Relaxed crystal structures

Li2CuN (Pbcm), relaxed in HSE06:
{"group": "Pbcm", "cell": {"a": 6.955, "b": 4.925, "c": 5.186}, "sites": [["Li", "4c", 0.1271, 0.25, 0], ["Li", "4d", 0.4368, 0.1432, 0.25], ["Cu", "4c", 0.7469, 0.25, 0], ["N", "4d", 0.2702, 0.4791, 0.25]]}

Li2CuP (Cmcm), relaxed in HSE06:
{"group": "Cmcm", "cell": {"a": 7.457, "b": 6.456, "c": 4.889}, "sites": [["Li", "8g", 0.1755, 0.6434, 0.25], ["Cu", "4a", 0, 0, 0], ["P", "4c", 0, 0.2882, 0.25]]}

K2CuP (Cmcm), relaxed in HSE06:
{"group": "Cmcm", "cell": {"a": 9.887, "b": 7.43, "c": 5.793}, "sites": [["K", "8g", 0.1683, 0.6437, 0.25], ["Cu", "4a", 0, 0, 0], ["P", "4c", 0, 0.2317, 0.25]]}

K2AuP (Cmcm), relaxed in HSE06:
{"group": "Cmcm", "cell": {"a": 9.852, "b": 7.39, "c": 6.307}, "sites": [["K", "8g", 0.1725, 0.644, 0.25], ["Au", "4a", 0, 0, 0], ["P", "4c", 0, 0.245, 0.25]]}

K2AgP (Cmcm), relaxed in HSE06:
{"group": "Cmcm", "cell": {"a": 9.882, "b": 7.738, "c": 5.999}, "sites": [["K", "8g", 0.1708, 0.6391, 0.25], ["Ag", "4a", 0, 0, 0], ["P", "4c", 0, 0.2506, 0.25]]}

Cs2AgP (Cmcm), relaxed in HSE06:
{"group": "Cmcm", "cell": {"a": 11.007, "b": 8.043, "c": 6.449}, "sites": [["Cs", "8g", 0.1702, 0.6436, 0.25], ["Ag", "4a", 0, 0, 0], ["P", "4c", 0, 0.2304, 0.25]]}

K2CuP (P3121), relaxed in HSE06:
{"group": "P3_121", "cell": {"a": 7.903, "c": 6.29}, "sites": [["K", "6c", 0.4327, 0.2606, 0.8205], ["Cu", "3b", 0.8945, 0, "5/6"], ["P", "3a", 0.2882, 0, "1/3"]]}

Cs2CuSb (Cmcm), relaxed in HSE06:
{"group": "Cmcm", "cell": {"a": 11.782, "b": 7.997, "c": 7.006}, "sites": [["Cs", "8g", 0.1637, 0.6693, 0.25], ["Cu", "4a", 0, 0, 0], ["Sb", "4c", 0, 0.2264, 0.25]]}

Cs2CuP (Cmcm), relaxed in HSE06:
{"group": "Cmcm", "cell": {"a": 11.111, "b": 7.549, "c": 6.405}, "sites": [["Cs", "8g", 0.1668, 0.6543, 0.25], ["Cu", "4a", 0, 0, 0], ["P", "4c", 0, 0.2096, 0.25]]}

Rb2CuP (Cmcm), relaxed in HSE06:
{"group": "Cmcm", "cell": {"a": 10.414, "b": 7.546, "c": 6.069}, "sites": [["Rb", "8g", 0.1674, 0.6473, 0.25], ["Cu", "4a", 0, 0, 0], ["P", "4c", 0, 0.2204, 0.25]]}

Na2CuN (Pbcm), relaxed in HSE06:
{"group": "Pbcm", "cell": {"a": 8.014, "b": 5.382, "c": 5.712}, "sites": [["Na", "4c", 0.0982, 0.25, 0], ["Na", "4d", 0.4286, 0.1484, 0.25], ["Cu", "4c", 0.7446, 0.25, 0], ["N", "4d", 0.2573, 0.5271, 0.25]]}

Na2CuN (Pnma), relaxed in HSE06:
{"group": "Pnma", "cell": {"a": 5.898, "b": 7.831, "c": 5.255}, "sites": [["Na", "8d", 0.1371, 0.074, 0.7158], ["Cu", "4c", 0.5959, 0.25, 0.2666], ["N", "4c", 0.3541, 0.25, 0.033]]}

K2CuN (Pnma), relaxed in HSE06:
{"group": "Pnma", "cell": {"a": 6.502, "b": 8.938, "c": 5.712}, "sites": [["K", "8d", 0.14, 0.0749, 0.7201], ["Cu", "4c", 0.5951, 0.25, 0.2662], ["N", "4c", 0.352, 0.25, 0.0867]]}

Li2AuP (Pnma), relaxed in HSE06:
{"group": "Pnma", "cell": {"a": 6.914, "b": 7.6, "c": 5.403}, "sites": [["Li", "8d", 0.1371, 0.0507, 0.6902], ["Au", "4c", 0.6007, 0.25, 0.2572], ["P", "4c", 0.3518, 0.25, 0.9501]]}

Na2CuN (C2/c), relaxed in HSE06:
{"group": "C2/c", "cell": {"a": 8.112, "b": 5.29, "c": 5.894, "beta": 105.74}, "sites": [["Na", "8f", 0.1749, 0.5361, 0.114], ["Cu", "4a", 0, 0, 0], ["N", "4e", 0, 0.2168, 0.25]]}

Rb2CuSb (Cmcm), relaxed in HSE06:
{"group": "Cmcm", "cell": {"a": 11.109, "b": 8.019, "c": 6.633}, "sites": [["Rb", "8g", 0.1659, 0.6602, 0.25], ["Cu", "4a", 0, 0, 0], ["Sb", "4c", 0, 0.2366, 0.25]]}
